Relaxed surfaces of LaNiO2 (P4/mmm)

Miller indices refer to the conventional cell with roughly a = 4.0 Å, c = 3.3 Å. A slab's termination, or an adsorbate's site, needn't be the most stable one. Unless it was free, the lattice is the bulk crystal's, which may come from another functional.

A (101) slab (10 La, 10 Ni and 20 O atoms), relaxed in r2SCAN:
40
Lattice="6.5245 0 0 1.7291 6.2912 0 0 0 28.4411" pbc="T T F"
O 6.644 2.578 8.12
La 0.683 0.668 9.117
Ni 1.453 3.594 9.142
La 4.952 3.627 9.117
O 2.751 1.959 9.231
O 6.745 5.279 9.231
Ni 3.872 0.465 9.277
O 2.723 4.562 10.297
O 5.153 1.441 10.41
O 0.992 0.778 11.633
O 5.14 3.896 11.633
Ni 3.934 5.485 11.598
Ni 6.331 2.339 11.685
La 3.069 2.365 11.655
La 7.221 5.478 11.655
O 3.385 0.094 12.93
O 0.994 3.244 12.956
La 1.337 1.019 14.221
Ni 4.599 1.019 14.221
O 3.401 2.591 14.221
Ni 2.202 4.165 14.221
La 5.464 4.165 14.221
O 7.527 5.739 14.221
O 5.814 1.945 15.511
O 3.41 5.086 15.485
O 1.683 1.261 16.808
Ni 6.994 2.845 16.843
La 3.707 2.851 16.787
O 5.788 4.434 16.808
Ni 4.597 5.991 16.756
La 7.859 5.965 16.787
O 4.046 0.597 18.031
O 1.68 3.768 18.144
O 6.448 0.08 19.21
Ni 5.326 1.573 19.164
O 4.183 3.051 19.21
La 1.992 1.371 19.324
Ni 2.95 4.736 19.299
La 5.976 4.703 19.324
O 4.284 5.752 20.322

A (001) slab (8 La, 8 Ni and 16 O atoms), relaxed in r2SCAN:
32
Lattice="5.5936 0 0 0 5.5936 0 0 0 29.0753" pbc="T T F"
Ni 2.797 0 8.017
O 1.556 1.241 8.223
O 4.037 4.353 8.223
La 0 0 9.461
La 2.797 2.797 9.461
O 4.203 1.406 11.017
O 1.391 4.188 11.017
Ni 2.797 0 11.222
Ni 0 2.797 11.194
O 1.399 1.398 11.293
O 4.195 4.195 11.293
La 0 0 12.852
La 2.797 2.797 12.852
Ni 2.797 0 14.522
O 4.196 1.399 14.468
Ni 0 2.797 14.541
O 1.398 4.194 14.468
O 1.399 1.398 14.593
O 4.194 4.196 14.593
La 0 0 16.21
La 2.797 2.797 16.21
O 4.196 1.399 17.768
Ni 0 2.797 17.837
O 1.398 4.195 17.768
Ni 2.797 0 17.867
O 1.406 1.391 18.044
O 4.187 4.203 18.044
La 0 0 19.6
La 2.797 2.797 19.6
O 4.353 1.556 20.838
O 1.241 4.037 20.838
Ni 0 2.797 21.045

A (212) slab (18 La, 18 Ni and 36 O atoms, net moment 2 μB), relaxed in r2SCAN with the first 28 atoms held:
72
Lattice="8.594 0 0 2.6255 10.0404 0 0 0 26.6012" pbc="T T F"
Ni 8.445 1.342 11.474
O 4.805 3.852 11.474
Ni 9.758 6.363 11.474
O 6.117 8.873 11.474
O 1.672 0.866 12.083
La 2.328 3.376 12.083
O 2.984 5.887 12.083
La 3.641 8.397 12.083
Ni 3.492 0.39 12.692
O 8.445 2.9 12.692
Ni 4.805 5.411 12.692
O 9.758 7.921 12.692
La 5.969 2.424 13.301
O 6.625 4.935 13.301
La 7.281 7.445 13.301
O 7.938 9.955 13.301
O 3.492 1.948 13.91
Ni 8.445 4.459 13.91
O 4.805 6.969 13.91
Ni 9.758 9.479 13.91
La 1.015 1.472 14.519
O 1.672 3.983 14.519
La 2.328 6.493 14.519
O 2.984 9.003 14.519
O 7.133 0.996 15.127
Ni 3.492 3.507 15.127
O 8.445 6.017 15.127
Ni 4.805 8.527 15.127
O 8.166 3.009 7.92
Ni 6.936 4.291 8.042
O 2.41 6.428 8.083
La 7.02 1.07 8.535
La 8.854 6.502 8.475
O 9.26 8.727 8.571
Ni 1.048 3.19 9.04
O 6.127 5.55 9.02
Ni 2.51 8.188 9.099
O 4.753 0.674 9.223
La 3.732 5.391 9.558
La 2.502 0.348 9.741
O 2.78 2.78 9.763
O 4.313 7.843 9.809
O 11.099 9.926 10.141
O 9.628 4.797 10.216
Ni 6.09 7.241 10.245
Ni 4.713 2.287 10.303
O 6.627 1.845 10.841
O 7.936 6.881 10.84
La 8.584 9.334 10.921
La 7.307 4.387 10.962
La 5.916 5.571 15.688
O 6.596 8.02 15.748
La 4.708 0.495 15.782
O 5.359 3.033 15.758
O 2.26 0.065 16.301
Ni 7.22 2.594 16.307
O 3.517 4.937 16.553
Ni 8.392 7.448 16.581
O 9.063 2.11 16.839
O 10.352 7.016 16.76
La 9.502 4.507 16.876
La 10.779 9.433 17.049
Ni 2.218 1.699 17.398
O 8.462 9.253 17.377
O 7.131 4.186 17.5
Ni 3.575 6.706 17.507
La 4.792 3.526 18.035
O 3.917 1.461 18.065
O 5.44 6.232 18.06
La 5.832 8.654 18.118
Ni 7.305 5.925 18.377
O 3.675 8.429 18.462

A (112) slab (8 La, 8 Ni and 16 O atoms), relaxed in r2SCAN with the first 10 atoms held:
32
Lattice="5.5936 0 0 0 6.5245 0 0 0 27.1582" pbc="T T F"
O 1.398 5.522 12.139
O 4.195 5.522 12.139
La 2.797 1.061 12.859
Ni 2.797 4.323 12.859
O 1.398 3.124 13.579
O 4.195 3.124 13.579
Ni 0 1.925 14.299
La 0 5.187 14.299
O 1.398 0.726 15.019
O 4.195 0.726 15.019
O 4.403 6.389 8.153
La 5.413 1.768 8.67
Ni 5.529 5.044 8.712
O 1.319 3.891 9.329
O 4.239 3.74 9.417
La 2.845 5.7 9.887
Ni 2.732 2.623 9.981
O 1.331 1.381 10.558
O 4.132 1.411 10.725
Ni 5.587 0.193 11.405
La 0.018 3.469 11.479
La 2.815 2.779 15.679
Ni 2.79 6.055 15.753
O 1.335 4.837 16.434
O 4.127 4.866 16.6
Ni 5.529 3.625 17.178
La 0.048 0.548 17.271
O 1.443 2.508 17.742
O 4.116 2.357 17.829
Ni 2.733 1.204 18.446
La 2.616 4.48 18.488
O 1.606 6.383 19.005

A (201) slab (12 La, 12 Ni and 24 O atoms), relaxed in r2SCAN with the first 18 atoms held:
48
Lattice="7.9105 0 0 3.9552 7.7956 0 0 0 25.865" pbc="T T F"
La 3.955 3.782 11.228
La 7.91 3.782 11.228
Ni 1.978 1.331 12.08
O 3.955 1.331 12.08
Ni 5.933 1.331 12.08
O 7.91 1.331 12.08
O 5.933 5.229 12.08
O 9.888 5.229 12.08
La 3.955 6.676 12.933
La 7.91 6.676 12.933
O 1.978 0.328 13.785
O 5.933 0.328 13.785
O 3.955 4.226 13.785
Ni 5.933 4.226 13.785
O 7.91 4.226 13.785
Ni 9.888 4.226 13.785
La 3.955 1.775 14.637
La 7.91 1.775 14.637
La 3.956 5.795 8.076
O 3.955 3.606 8.62
O 5.69 7.374 8.629
O 10.133 7.374 8.63
O 7.911 3.27 8.836
Ni 1.917 3.453 8.787
Ni 5.993 3.453 8.787
La 3.956 0.62 9.478
La 7.911 0.943 9.612
Ni 5.945 6.25 10.317
Ni 9.876 6.25 10.317
O 2.103 2.291 10.351
O 5.808 2.291 10.351
O 3.955 6.167 10.39
O 7.911 6.338 10.515
O 3.955 7.015 15.35
O 2.103 3.266 15.514
O 5.808 3.266 15.514
Ni 5.921 7.103 15.548
Ni 9.901 7.103 15.548
O 7.911 7.186 15.475
La 7.911 4.615 16.253
La 3.956 4.937 16.387
O 7.911 2.288 17.029
Ni 1.917 2.104 17.078
Ni 5.993 2.104 17.078
O 3.955 1.951 17.245
O 6.178 5.978 17.235
O 9.645 5.979 17.236
La 7.911 7.558 17.789

A (311) slab (18 La, 18 Ni and 36 O atoms), relaxed in r2SCAN with the first 26 atoms held:
72
Lattice="8.7416 0 0 -1.5831 10.2565 0 0 0 26.1891" pbc="T T F"
Ni 4.078 3.255 11.336
Ni 3.287 8.383 11.336
O 3.183 1.591 11.922
O 7.554 1.591 11.922
La 7.158 4.155 11.922
O 2.392 6.72 11.922
O 6.763 6.72 11.922
La 6.367 9.284 11.922
Ni 1.497 5.056 12.509
Ni 0.706 10.184 12.509
La 5.369 0.829 13.095
O 0.602 3.393 13.095
O 4.973 3.393 13.095
La 4.577 5.957 13.095
O -0.189 8.521 13.095
O 4.181 8.521 13.095
Ni 8.449 1.729 13.681
Ni 7.657 6.858 13.681
O 3.183 0.066 14.267
O 7.554 0.066 14.267
La 2.788 2.63 14.267
O 2.392 5.194 14.267
O 6.763 5.194 14.267
La 1.996 7.758 14.267
Ni 5.868 3.531 14.853
Ni 5.076 8.659 14.853
Ni 1.63 3.037 8.276
O 5.498 1.271 8.445
O 1.525 1.184 8.548
O 4.752 6.429 8.475
La 5.523 3.65 8.572
O 0.752 6.222 8.626
La 4.677 8.792 8.603
Ni -0.088 4.672 9.003
Ni -1.146 10.054 9.078
O 3.273 3.294 9.34
O 2.49 8.398 9.494
La 3.592 0.56 9.616
O 7.508 3.233 9.62
La 2.814 5.746 9.612
O 6.71 8.417 9.608
Ni 6.665 1.43 10.082
Ni 5.832 6.585 10.138
La 0.16 7.476 10.561
O 5.076 4.833 10.75
La 0.943 2.289 10.847
O -0.209 9.997 10.804
O 4.268 10.025 10.777
O 0.531 4.86 10.862
O 0.674 1.926 15.327
La 0.261 4.497 15.342
O 4.87 1.953 15.439
O -0.17 7.045 15.385
O 4.095 7.017 15.412
La -0.538 9.566 15.628
Ni 4.115 0.2 16.052
Ni 3.281 5.355 16.107
La 7.132 1.039 16.577
O 2.438 3.552 16.569
La 6.354 6.225 16.573
O 1.653 8.625 16.581
O 5.873 8.644 16.695
O 6.673 3.492 16.85
Ni 0.767 6.988 17.111
Ni 1.293 2.114 17.186
O 0.453 0.563 17.564
La 4.423 3.135 17.617
O -0.32 5.601 17.641
La 3.686 8.251 17.586
O 5.194 0.357 17.714
O 4.448 5.515 17.744
Ni -0.426 3.749 17.913

A (212) slab (18 La, 18 Ni and 36 O atoms), relaxed in r2SCAN with the first 32 atoms held:
72
Lattice="8.594 0 0 2.6255 10.0404 0 0 0 25.9922" pbc="T T F"
La 7.281 1.212 10.865
O 7.938 3.722 10.865
La 8.594 6.232 10.865
O 9.25 8.742 10.865
O 4.805 0.736 11.474
Ni 1.164 3.246 11.474
O 6.117 5.756 11.474
Ni 2.477 8.266 11.474
La 2.328 0.26 12.083
O 2.984 2.77 12.083
La 3.641 5.28 12.083
O 4.297 7.791 12.083
Ni 4.805 2.294 12.692
O 9.758 4.804 12.692
Ni 6.117 7.315 12.692
O 11.071 9.825 12.692
O 6.625 1.818 13.301
La 7.281 4.328 13.301
O 7.938 6.839 13.301
La 8.594 9.349 13.301
Ni 8.445 1.342 13.91
O 4.805 3.852 13.91
Ni 9.758 6.363 13.91
O 6.117 8.873 13.91
O 1.672 0.866 14.519
La 2.328 3.376 14.519
O 2.984 5.887 14.519
La 3.641 8.397 14.519
Ni 3.492 0.39 15.127
O 8.445 2.9 15.127
Ni 4.805 5.411 15.127
O 9.758 7.921 15.127
Ni 6.471 1.345 7.924
Ni 7.784 6.365 7.924
O 2.353 3.266 8.096
O 3.666 8.287 8.096
O 7.94 0.435 8.375
O 9.253 5.455 8.375
La 8.806 3.127 8.457
La 10.118 8.147 8.457
O 6.008 2.599 9.111
Ni 2.442 4.966 9.119
O 7.32 7.62 9.111
Ni 3.755 9.987 9.119
La 3.684 2.247 9.604
La 4.997 7.268 9.604
O 4.242 4.739 9.841
O 5.555 9.759 9.841
O 1.059 1.651 10.239
O 2.372 6.671 10.239
Ni 6.064 4.188 10.265
Ni 7.377 9.208 10.265
La 5.954 2.455 15.705
O 6.63 4.928 15.722
La 7.267 7.475 15.705
O 7.943 9.948 15.722
Ni 8.515 4.484 16.303
Ni 9.827 9.504 16.303
O 3.53 1.837 16.471
O 4.843 6.857 16.471
O 1.791 3.942 16.85
O 3.104 8.962 16.85
La 0.802 1.353 16.86
La 2.114 6.373 16.86
O 7.112 1.066 17.415
O 8.425 6.086 17.414
Ni 3.535 3.556 17.453
Ni 4.848 8.576 17.453
La 4.815 0.419 17.997
O 5.287 3.369 18.029
La 6.128 5.439 17.997
O 6.6 8.389 18.029

A (311) slab (18 La, 18 Ni and 36 O atoms), relaxed in r2SCAN with the first 32 atoms held:
72
Lattice="8.7416 0 0 -1.5831 10.2565 0 0 0 25.6031" pbc="T T F"
Ni 2.289 2.978 10.75
Ni 1.497 8.107 10.75
O 1.394 1.315 11.336
O 5.765 1.315 11.336
La 5.369 3.879 11.336
O 0.602 6.443 11.336
O 4.973 6.443 11.336
La 4.577 9.007 11.336
Ni -0.293 4.78 11.922
Ni -1.084 9.908 11.922
La 3.579 0.552 12.509
O 3.183 3.117 12.509
O 7.554 3.117 12.509
La 2.788 5.681 12.509
O 2.392 8.245 12.509
O 6.763 8.245 12.509
Ni 6.659 1.453 13.095
Ni 5.868 6.581 13.095
La 0.998 2.354 13.681
O 0.602 4.918 13.681
O 4.973 4.918 13.681
La 0.206 7.482 13.681
O -0.189 10.046 13.681
O 4.181 10.046 13.681
Ni 4.078 3.255 14.267
Ni 3.287 8.383 14.267
O 3.183 1.591 14.853
O 7.554 1.591 14.853
La 7.158 4.155 14.853
O 2.392 6.72 14.853
O 6.763 6.72 14.853
La 6.367 9.284 14.853
O 3.682 1.003 7.884
O 2.89 6.132 7.884
La 3.64 3.384 8.021
La 2.849 8.513 8.021
O 8.399 0.898 8.057
O 7.607 6.026 8.057
Ni 6.564 4.622 8.519
Ni 5.772 9.75 8.519
O 1.478 2.991 8.922
O 0.687 8.119 8.922
La 1.746 0.318 9.003
O 5.66 2.994 9.035
La 0.954 5.446 9.003
O 4.868 8.122 9.035
Ni 4.836 1.165 9.524
Ni 4.045 6.293 9.524
La 7.9 2.108 9.97
La 7.109 7.236 9.97
O 3.264 4.614 10.211
O 2.472 9.742 10.211
O 7.509 4.571 10.25
O 6.718 9.699 10.25
Ni 1.52 5.024 15.477
Ni 0.728 10.152 15.477
La 5.314 0.773 15.997
O 0.616 3.22 15.998
La 4.522 5.901 15.997
O -0.176 8.348 15.998
O 4.884 3.221 16.266
O 4.093 8.349 16.266
Ni 8.205 1.789 16.696
Ni 7.414 6.917 16.696
La 2.619 2.826 17.031
La 1.828 7.955 17.031
O 7.365 0.212 17.148
O 6.574 5.341 17.148
O 3.387 0.044 17.155
O 2.596 5.173 17.155
Ni 6.485 3.48 17.416
Ni 5.693 8.608 17.416

A (102) slab (14 La, 14 Ni and 28 O atoms), relaxed in r2SCAN:
56
Lattice="7.9105 0 0 0 8.594 0 0 0 26.4609" pbc="T T F"
La 7.889 5.19 8.016
O 5.954 0.879 8.166
O 0.114 7.408 8.597
Ni 5.877 7.568 8.643
Ni 2.036 7.385 8.668
O 3.838 7.647 8.791
La 7.817 1.13 9.343
O 6.089 5.708 9.346
La 4.098 1.315 9.428
O 1.793 5.598 9.433
O 7.891 3.711 9.825
Ni 1.975 3.738 10.036
Ni 5.923 3.839 10.121
O 3.951 3.747 10.305
La 3.963 6.134 10.672
O 1.896 1.987 10.906
O 6.014 2.005 10.928
La 7.896 6.314 11.058
O 7.908 0.126 11.7
Ni 1.995 0.167 11.675
O 3.968 0.238 11.662
Ni 5.927 0.166 11.724
La 0.017 2.589 12.384
O 1.991 6.923 12.436
O 5.911 6.919 12.452
La 3.944 2.666 12.562
O 0.005 5.102 13.23
Ni 1.99 5.102 13.23
O 3.946 5.102 13.23
Ni 5.916 5.102 13.23
La 3.944 7.538 13.899
O 1.991 3.281 14.025
O 5.911 3.285 14.009
La 0.017 7.615 14.077
Ni 5.927 1.445 14.736
Ni 1.995 1.444 14.785
O 3.968 1.372 14.799
O 7.908 1.485 14.761
La 7.896 3.89 15.403
O 6.014 8.199 15.533
O 1.896 8.217 15.555
La 3.963 4.07 15.788
O 3.951 6.457 16.155
Ni 5.923 6.365 16.34
Ni 1.975 6.466 16.425
O 7.891 6.494 16.636
La 4.098 0.295 17.033
O 1.793 4.606 17.028
La 7.817 0.48 17.118
O 6.089 4.497 17.114
O 3.838 2.557 17.669
Ni 5.877 2.636 17.818
Ni 2.036 2.819 17.793
O 0.114 2.796 17.864
O 5.954 0.731 18.295
La 7.889 5.014 18.445

A (111) slab (10 La, 10 Ni and 20 O atoms), relaxed in r2SCAN:
40
Lattice="5.5936 0 0 0 8.7416 0 0 0 26.3863" pbc="T T F"
Ni 0 7.623 8.015
O 1.509 7.616 8.922
O 4.084 7.616 8.922
La 2.797 0.885 8.973
La 0 4.741 8.97
O 1.435 3.014 9.051
O 4.158 3.014 9.051
Ni 2.797 6.551 9.907
Ni 0 2.099 10.03
O 1.396 5.547 10.947
O 4.198 5.547 10.947
La 0 7.692 11.035
O 1.397 1.15 11.052
O 4.197 1.15 11.052
La 2.797 3.398 11.053
Ni 2.797 0.29 12.136
Ni 0 4.675 12.105
La 0 1.571 13.177
O 1.398 3.769 13.19
O 4.195 3.769 13.19
La 2.797 5.967 13.203
O 1.398 8.14 13.19
O 4.195 8.14 13.19
Ni 0 7.249 14.244
Ni 2.797 2.863 14.274
La 0 4.14 15.327
O 1.4 6.388 15.328
O 4.193 6.388 15.328
La 2.797 8.588 15.345
O 1.401 1.992 15.433
O 4.193 1.992 15.433
Ni 2.797 5.439 16.349
Ni 0 0.987 16.473
O 1.361 4.524 17.328
O 4.232 4.524 17.328
La 2.797 2.797 17.41
La 0 6.653 17.407
O 1.288 8.664 17.458
O 4.306 8.664 17.458
Ni 2.797 8.658 18.364

A (221) slab (16 La, 16 Ni and 32 O atoms), relaxed in r2SCAN with the first 26 atoms held:
64
Lattice="5.5936 0 0 0 14.5532 0 0 0 25.9678" pbc="T T F"
La 0 0.951 11.047
La 2.797 8.228 11.047
Ni 2.797 2.501 11.693
O 1.398 6.14 11.693
O 4.195 6.14 11.693
Ni 0 9.778 11.693
O 1.398 13.416 11.693
O 4.195 13.416 11.693
La 0 4.052 12.338
La 2.797 11.328 12.338
O 1.398 1.964 12.984
O 4.195 1.964 12.984
Ni 2.797 5.602 12.984
O 1.398 9.24 12.984
O 4.195 9.24 12.984
Ni 0 12.879 12.984
La 0 7.153 13.629
La 2.797 14.429 13.629
Ni 0 1.426 14.275
O 1.398 5.065 14.275
O 4.195 5.065 14.275
Ni 2.797 8.703 14.275
O 1.398 12.341 14.275
O 4.195 12.341 14.275
La 2.797 2.977 14.92
La 0 10.253 14.92
Ni 0.031 0.838 8.038
O 3.763 3.873 8.06
O 1.055 11.06 8.078
La 2.813 1.821 8.524
La 0.067 9.008 8.58
Ni 5.393 3.286 8.939
Ni 2.625 10.794 9.077
O 4.263 14.543 9.14
O 1.345 14.529 9.199
O 1.392 7.27 9.298
O 4.218 7.28 9.326
La 2.887 5.217 9.618
La 0.08 12.422 9.651
O 1.437 3.098 10.125
O 4.232 10.36 10.09
Ni 2.815 13.965 10.38
O 4.274 3.009 10.544
Ni 0.011 6.704 10.473
O 1.46 10.252 10.548
O 1.477 0.919 15.424
O 4.256 8.229 15.42
Ni 2.807 11.777 15.495
Ni 0.018 4.516 15.588
O 4.234 0.829 15.843
O 1.436 8.121 15.878
La 2.877 6.059 16.317
La 0.09 13.264 16.35
O 1.421 11.201 16.642
O 4.189 11.211 16.669
O 1.466 3.938 16.828
O 4.141 3.952 16.769
Ni 5.422 7.687 16.89
Ni 2.596 0.642 17.029
La 0.016 2.106 17.443
La 2.864 9.473 17.387
O 0.966 0.055 17.908
Ni 2.828 3.089 17.929
O 3.852 7.421 17.89

A (211) slab (14 La, 14 Ni and 28 O atoms, net moment 2.5 μB), relaxed in r2SCAN:
56
Lattice="6.5245 0 0 1.3372 10.2915 0 0 0 26.5955" pbc="T T F"
O 2.905 0.382 7.985
La 6.113 9.448 8.62
La 5.581 4.375 8.706
O 5.545 7.16 8.721
Ni 2.91 9.649 8.684
O 5.026 2.202 8.76
Ni 2.005 4.893 8.821
O 1.024 3.35 9.497
O 1.663 8.457 9.481
La 3.011 1.778 9.871
O 3.472 4.467 10.017
Ni 7.079 6.837 10.003
Ni 6.259 1.898 10.205
La 3.768 6.987 10.219
O 4.061 9.471 10.287
O 5.123 0.377 10.879
O 5.844 5.514 10.936
O 0.948 1.624 11.734
Ni 4.608 4.181 11.681
O 1.636 6.785 11.732
La 1.974 9.381 11.715
La 1.384 4.171 11.792
Ni 5.275 9.371 11.768
O 3.4 2.845 12.469
O 4.091 7.965 12.527
Ni 2.202 1.482 13.298
La 5.464 1.482 13.298
O 5.796 4.038 13.276
Ni 2.87 6.628 13.298
La 6.133 6.628 13.298
O 6.469 9.218 13.319
O 1.003 0.12 14.126
O 1.65 5.292 14.068
Ni 6.99 3.886 14.828
La 4.356 9.085 14.803
O 3.456 1.341 14.861
La 3.767 3.876 14.88
O 4.104 6.472 14.864
Ni 7.657 9.076 14.915
O 5.805 2.588 15.716
O 6.421 7.742 15.659
O 1.68 3.785 16.309
Ni 4.669 1.067 16.391
La 1.973 6.27 16.376
Ni 5.186 6.419 16.593
O 2.269 8.789 16.578
La 1.392 1.187 16.725
O 4.078 4.799 17.115
O 4.716 9.906 17.098
O 5.902 0.763 17.836
Ni 3.736 8.363 17.774
Ni 2.83 3.607 17.911
O 6.721 6.096 17.875
La 6.685 8.882 17.889
La 6.152 3.808 17.975
O 1.498 2.583 18.61
